Relaxed structures from a DFT study of the gas-phase silylation CuCl + Si2H6 → Cu(SiH3) + SiH3Cl

They can include metastable forms and fragments. Learned potentials proposed many of the starting structures.

A free molecule (1 Cu, 3 H and 1 Si atoms, singlet), relaxed in ωB97X-D3(BJ):
5
pbc="F F F"
Cu -1.537 1.387 0.548
Si 0.08 -0.072 -0.029
H -0.3 -1.484 0.272
H 0.397 -0.017 -1.486
H 1.359 0.187 0.696
